Relaxed surfaces of MoNi8In4Te8 (P63/mmc)

Miller indices refer to the conventional cell with roughly a = 7.8 Å, c = 15.7 Å. A slab's termination, or an adsorbate's site, needn't be the most stable one. Unless it was free, the lattice is the bulk crystal's, which may come from another functional.

A (0001) slab (16 In, 4 Mo, 32 Ni and 32 Te atoms), relaxed in r2SCAN+rVV10:
84
Lattice="7.826 0 0 0 13.5551 0 0 0 30.5169" pbc="T T F"
Mo 3.913 6.794 7.427
Te 1.922 5.619 8.715
Te 5.904 5.619 8.715
Te 3.913 9.108 8.721
Te 0 2.226 8.758
Te 3.913 2.239 8.776
Te 0 9.062 8.799
Te 1.944 12.442 8.755
Te 5.882 12.442 8.755
Ni 1.961 3.367 9.894
Ni 5.865 3.367 9.894
Ni 0 6.795 9.92
Ni 3.913 6.792 9.935
Ni 1.949 10.189 9.913
Ni 5.877 10.189 9.913
Ni 0 13.549 9.933
Ni 3.913 13.549 9.878
In 1.965 1.128 11.243
In 5.861 1.128 11.243
In 0 11.294 11.249
In 0 4.475 11.263
In 3.913 4.493 11.259
In 1.937 7.928 11.26
In 5.889 7.928 11.26
In 3.913 11.339 11.261
Ni 0 0.002 12.607
Ni 0 6.8 12.636
Ni 3.913 6.783 12.567
Ni 3.913 0.077 12.691
Ni 2.002 3.356 12.671
Ni 5.824 3.356 12.671
Ni 1.921 10.153 12.657
Ni 5.905 10.153 12.657
Te 0 2.275 13.746
Te 1.944 5.637 13.734
Te 5.882 5.637 13.734
Te 3.913 9.058 13.739
Te 1.973 12.424 13.745
Te 5.853 12.424 13.745
Te 0 9.023 13.821
Te 3.913 2.276 13.88
Mo 3.913 6.777 15.231
Mo 0 0.001 15.286
Te 0 4.501 16.638
Te 3.913 11.31 16.695
Te 1.969 1.141 16.783
Te 5.857 1.141 16.783
Te 3.913 4.503 16.771
Te 1.94 7.909 16.772
Te 5.886 7.909 16.772
Te 0 11.274 16.779
Ni 1.911 3.422 17.846
Ni 5.915 3.422 17.846
Ni 0 6.701 17.827
Ni 3.913 6.776 17.91
Ni 1.992 10.18 17.859
Ni 5.834 10.18 17.859
Ni 3.913 13.533 17.881
Ni 0 13.55 17.95
In 0 2.284 19.259
In 3.913 2.302 19.254
In 1.948 5.649 19.274
In 5.878 5.649 19.274
In 0 8.994 19.256
In 3.913 9.039 19.268
In 1.976 12.404 19.257
In 5.85 12.404 19.257
Ni 1.952 3.411 20.624
Ni 5.874 3.411 20.624
Ni 0 6.784 20.639
Ni 3.913 6.784 20.585
Ni 1.964 10.144 20.604
Ni 5.862 10.144 20.604
Ni 0 13.541 20.582
Ni 3.913 13.537 20.597
Te 0 4.539 21.742
Te 3.913 11.271 21.718
Te 1.991 1.159 21.802
Te 5.835 1.159 21.802
Te 3.913 4.552 21.759
Te 1.969 7.89 21.763
Te 5.857 7.89 21.763
Te 0 11.224 21.796
Mo 0 13.539 23.09

A (0001) slab (16 In, 4 Mo, 32 Ni and 32 Te atoms), relaxed in r2SCAN+rVV10 with the first 26 atoms held:
84
Lattice="7.826 0 0 0 13.5551 0 0 0 29.1077" pbc="T T F"
Te 1.972 1.139 12.338
Te 5.854 1.139 12.338
Te 3.913 4.5 12.338
Te 1.941 7.916 12.338
Te 5.885 7.916 12.338
Te 0 11.278 12.338
Te 0 4.518 12.44
Te 3.913 11.296 12.44
Mo 0 0 13.849
Mo 3.913 6.778 13.849
Te 3.913 2.259 15.258
Te 0 9.037 15.258
Te 0 2.277 15.36
Te 1.941 5.639 15.36
Te 5.885 5.639 15.36
Te 3.913 9.055 15.36
Te 1.972 12.416 15.36
Te 5.854 12.416 15.36
Ni 0 0 16.521
Ni 3.913 0.042 16.455
Ni 1.993 3.368 16.455
Ni 5.833 3.368 16.455
Ni 0 6.82 16.455
Ni 3.913 6.778 16.521
Ni 1.92 10.145 16.455
Ni 5.906 10.145 16.455
Te 1.95 1.125 7.353
Te 5.876 1.125 7.353
Te 0 4.517 7.379
Te 3.913 4.525 7.354
Te 1.963 7.903 7.353
Te 5.863 7.903 7.353
Te 0 11.302 7.354
Te 3.913 11.295 7.379
Ni 0 -0.001 8.52
Ni 3.913 0.001 8.487
Ni 1.958 3.387 8.488
Ni 5.868 3.387 8.488
Ni 0 6.779 8.487
Ni 3.913 6.777 8.52
Ni 1.955 10.164 8.488
Ni 5.871 10.164 8.488
In 0 2.27 9.837
In 3.913 2.258 9.819
In 1.947 5.641 9.837
In 5.879 5.641 9.837
In 0 9.036 9.819
In 3.913 9.047 9.837
In 1.966 12.419 9.837
In 5.86 12.419 9.837
Ni 0 -0.001 11.192
Ni 3.913 6.776 11.192
Ni 1.919 3.41 11.263
Ni 5.907 3.41 11.263
Ni 0 6.734 11.263
Ni 1.994 10.188 11.263
Ni 5.832 10.188 11.263
Ni 3.913 13.512 11.263
In 1.975 1.141 17.839
In 5.851 1.141 17.839
In 0 4.517 17.808
In 3.913 4.497 17.84
In 1.938 7.918 17.839
In 5.888 7.918 17.839
In 0 11.274 17.84
In 3.913 11.294 17.808
Ni 0 0.004 19.164
Ni 3.913 0.014 19.186
Ni 1.969 3.38 19.183
Ni 5.857 3.38 19.183
Ni 0 6.791 19.186
Ni 3.913 6.782 19.164
Ni 1.944 10.158 19.183
Ni 5.882 10.158 19.183
Te 3.913 2.26 20.318
Te 0 9.038 20.318
Te 0 2.299 20.392
Te 1.926 5.627 20.394
Te 5.9 5.627 20.394
Te 3.913 9.077 20.392
Te 1.987 12.405 20.394
Te 5.839 12.405 20.394
Mo 0 0 21.684
Mo 3.913 6.778 21.684

A (10-10) slab (16 In, 4 Mo, 32 Ni and 32 Te atoms), relaxed in r2SCAN+rVV10:
84
Lattice="7.826 0 0 0 15.9369 0 0 0 30.3942" pbc="T T F"
In 0 3.984 7.92
In 3.913 3.984 7.918
Ni 1.973 2.612 8.695
Ni 5.853 2.612 8.695
Ni 1.973 5.357 8.695
Ni 5.853 5.357 8.695
Te 0 1.22 9.326
Te 0 6.748 9.326
Te 3.913 1.223 9.434
Te 3.913 6.746 9.434
Te 1.951 9.777 10.689
Te 5.875 9.777 10.689
Te 1.951 14.129 10.689
Te 5.875 14.129 10.689
In 1.98 3.984 10.87
In 5.846 3.984 10.87
Ni 0 2.503 11.624
Ni 3.913 2.461 11.641
Ni 0 5.465 11.624
Ni 3.913 5.508 11.641
Mo 0 8.13 11.744
Mo 0 15.775 11.744
Ni 0 10.736 11.924
Ni 0 13.169 11.924
Ni 3.913 10.467 12.044
Ni 3.913 13.438 12.044
Te 1.969 1.43 12.855
Te 5.857 1.43 12.855
Te 1.969 6.538 12.855
Te 5.857 6.538 12.855
In 2.01 11.953 13.11
In 5.816 11.953 13.11
In 0 3.984 13.873
In 3.913 3.984 13.893
Te 3.913 9.36 14.247
Te 0 9.513 14.158
Te 0 14.393 14.158
Te 3.913 14.545 14.247
Ni 1.916 2.604 15.067
Ni 5.91 2.604 15.067
Ni 1.916 5.364 15.067
Ni 5.91 5.364 15.067
Ni 1.997 10.573 15.326
Ni 5.829 10.573 15.326
Ni 1.997 13.333 15.326
Ni 5.829 13.333 15.326
Te 0 1.392 16.146
Te 0 6.577 16.146
Te 3.913 1.544 16.234
Te 3.913 6.424 16.234
In 0 11.953 16.5
In 3.913 11.953 16.52
In 1.902 3.984 17.283
In 5.924 3.984 17.283
Te 1.944 9.399 17.538
Te 5.882 9.399 17.538
Te 1.944 14.506 17.538
Te 5.882 14.506 17.538
Ni 0 2.499 18.349
Ni 0 5.47 18.349
Ni 3.913 2.768 18.469
Ni 3.913 5.2 18.469
Mo 3.913 0.161 18.649
Mo 3.913 7.807 18.649
Ni 0 10.429 18.752
Ni 3.913 10.472 18.769
Ni 3.913 13.433 18.769
Ni 0 13.476 18.752
In 1.933 11.953 19.524
In 5.893 11.953 19.524
Te 1.962 1.808 19.703
Te 5.864 1.808 19.703
Te 1.962 6.16 19.703
Te 5.864 6.16 19.703
Te 0 9.192 20.959
Te 0 14.714 20.959
Te 3.913 9.189 21.067
Te 3.913 14.717 21.067
Ni 1.94 10.58 21.698
Ni 5.886 10.58 21.698
Ni 1.94 13.325 21.698
Ni 5.886 13.325 21.698
In 0 11.953 22.475
In 3.913 11.953 22.474
